Relaxed structures: Fm-3m InTe(100) on I4/mmm WSi2(001)

5 cells of InTe(100) on 9 of WSi2(001), with [031] along [100]; the film is strained by −1.9% and −1.9% in the plane and +1.3% along its normal. The learned potential PET-MAD placed the film on the substrate, for up to three pairs of terminations. DFT then relaxed up to 6 Å on each side of the interface, with the rest of the substrate held and the rest of the film rigid, and the same atoms of each slab alone.

The interface (20 In, 54 Si, 20 Te and 27 W atoms), relaxed in r2SCAN+rVV10:
121
Lattice="9.6108 0 0 0 9.6108 0 0 0 35.84" pbc="T T F"
Si 1.607 1.6 6.719
Si 4.811 1.6 6.719
Si 8.015 1.6 6.719
Si 1.607 4.804 6.719
Si 4.811 4.804 6.719
Si 8.015 4.804 6.719
Si 1.607 8.007 6.719
Si 4.811 8.007 6.719
Si 8.015 8.007 6.719
W 0.003 -0.001 7.996
W 3.206 -0.001 7.996
W 6.41 -0.001 7.996
W 0.003 3.203 7.996
W 3.206 3.203 7.996
W 6.41 3.203 7.996
W 0.003 6.407 7.996
W 3.206 6.407 7.996
W 6.41 6.407 7.996
Si 1.605 1.6 9.246
Si 4.809 1.6 9.246
Si 8.012 1.6 9.246
Si 1.605 4.804 9.246
Si 4.809 4.804 9.246
Si 8.012 4.804 9.246
Si 1.605 8.007 9.246
Si 4.809 8.007 9.246
Si 8.012 8.007 9.246
Si 0.001 -0.001 10.552
Si 3.205 -0.001 10.552
Si 6.409 -0.001 10.552
Si 0.001 3.203 10.552
Si 3.205 3.203 10.552
Si 6.409 3.203 10.552
Si 0.001 6.406 10.552
Si 3.205 6.406 10.552
Si 6.409 6.406 10.552
W 1.602 1.602 11.841
W 4.805 1.602 11.841
W 8.009 1.602 11.841
W 1.602 4.805 11.841
W 4.805 4.805 11.841
W 8.009 4.805 11.841
W 1.602 8.009 11.841
W 4.805 8.009 11.841
W 8.009 8.009 11.841
Si 0 0 13.147
Si 6.406 0.001 13.145
Si 0.001 3.205 13.145
Si 3.197 3.203 13.134
Si 6.407 3.197 13.133
Si 3.203 6.414 13.134
Si 6.414 6.408 13.133
Si 9.609 6.405 13.145
Si 3.206 9.609 13.145
Si 4.799 1.603 14.443
Si 1.604 4.812 14.443
Si 4.805 4.807 14.413
Si 8.007 4.798 14.442
Si 4.813 8.007 14.442
Si 1.605 1.592 14.462
Si 8.02 1.605 14.461
Si 1.591 8.007 14.462
Si 8.007 8.021 14.46
W 6.391 0.001 15.713
W 0 3.222 15.713
W 3.201 3.247 15.697
W 6.365 3.202 15.697
W 3.245 6.412 15.698
W 6.411 6.368 15.697
W 9.606 6.386 15.709
W 3.225 9.608 15.71
W 0 0.002 15.884
Si 4.746 1.643 17.011
Si 1.682 1.676 16.974
Si 7.929 1.677 16.978
Si 7.967 4.745 17.011
Si 4.809 4.808 16.979
Si 1.643 4.869 17.011
Si 1.67 7.931 16.973
Si 7.937 7.934 16.977
Si 4.87 7.97 17.012
In 0.032 0.025 18.848
In 4.035 1.825 19.607
In 7.819 4.069 19.613
Te 4.811 4.827 19.59
In 1.813 5.616 19.603
In 5.581 7.832 19.61
Te 7.065 1.172 19.694
Te 1.132 2.612 19.725
Te 8.482 7.078 19.703
Te 2.596 8.524 19.738
In 6.808 1.024 22.694
Te 3.908 1.906 22.721
In 0.998 2.86 22.701
Te 7.755 3.941 22.713
Te 1.883 5.755 22.726
In 8.64 6.837 22.699
Te 5.723 7.779 22.72
In 2.831 8.666 22.709
In 4.816 4.843 22.764
Te 0.018 0.042 23.004
Te 6.741 1.001 25.835
Te 0.974 2.923 25.835
Te 4.818 4.845 25.835
Te 8.663 6.767 25.835
Te 2.896 8.69 25.835
In 0.013 0.04 26.049
In 3.857 1.962 26.049
In 7.701 3.885 26.049
In 1.935 5.807 26.049
In 5.779 7.729 26.049
In 6.735 1 28.848
In 0.969 2.922 28.848
In 4.813 4.844 28.848
In 8.658 6.766 28.848
In 2.891 8.688 28.848
Te 0.008 0.038 29.189
Te 3.853 1.96 29.189
Te 7.697 3.882 29.189
Te 1.931 5.805 29.189
Te 5.775 7.727 29.189

The strained slab of Fm-3m InTe(100) alone (20 In and 20 Te atoms), relaxed in r2SCAN+rVV10:
40
Lattice="9.6108 0 0 0 9.6108 0 0 0 23.04" pbc="T T F"
Te 6.736 0.996 6.603
Te 0.97 2.918 6.603
Te 4.814 4.84 6.603
Te 8.659 6.762 6.603
Te 2.892 8.684 6.603
In 0.009 0.035 6.971
In 3.853 1.957 6.971
In 7.697 3.879 6.971
In 1.931 5.801 6.971
In 5.775 7.723 6.971
In 6.736 0.996 9.723
In 0.97 2.918 9.723
In 4.814 4.84 9.723
In 8.658 6.762 9.723
In 2.892 8.684 9.723
Te 0.009 0.034 9.953
Te 3.853 1.956 9.953
Te 7.697 3.879 9.953
Te 1.931 5.801 9.953
Te 5.775 7.723 9.953
Te 6.734 1.002 13.065
Te 0.967 2.924 13.065
Te 4.811 4.846 13.065
Te 8.656 6.768 13.065
Te 2.889 8.69 13.065
In 0.006 0.041 13.28
In 3.85 1.963 13.28
In 7.694 3.885 13.28
In 1.928 5.808 13.28
In 5.772 7.73 13.28
In 6.729 1 16.078
In 0.962 2.922 16.078
In 4.806 4.845 16.078
In 8.651 6.767 16.078
In 2.884 8.689 16.078
Te 0.002 0.039 16.419
Te 3.846 1.961 16.419
Te 7.69 3.883 16.419
Te 1.924 5.805 16.419
Te 5.768 7.728 16.419
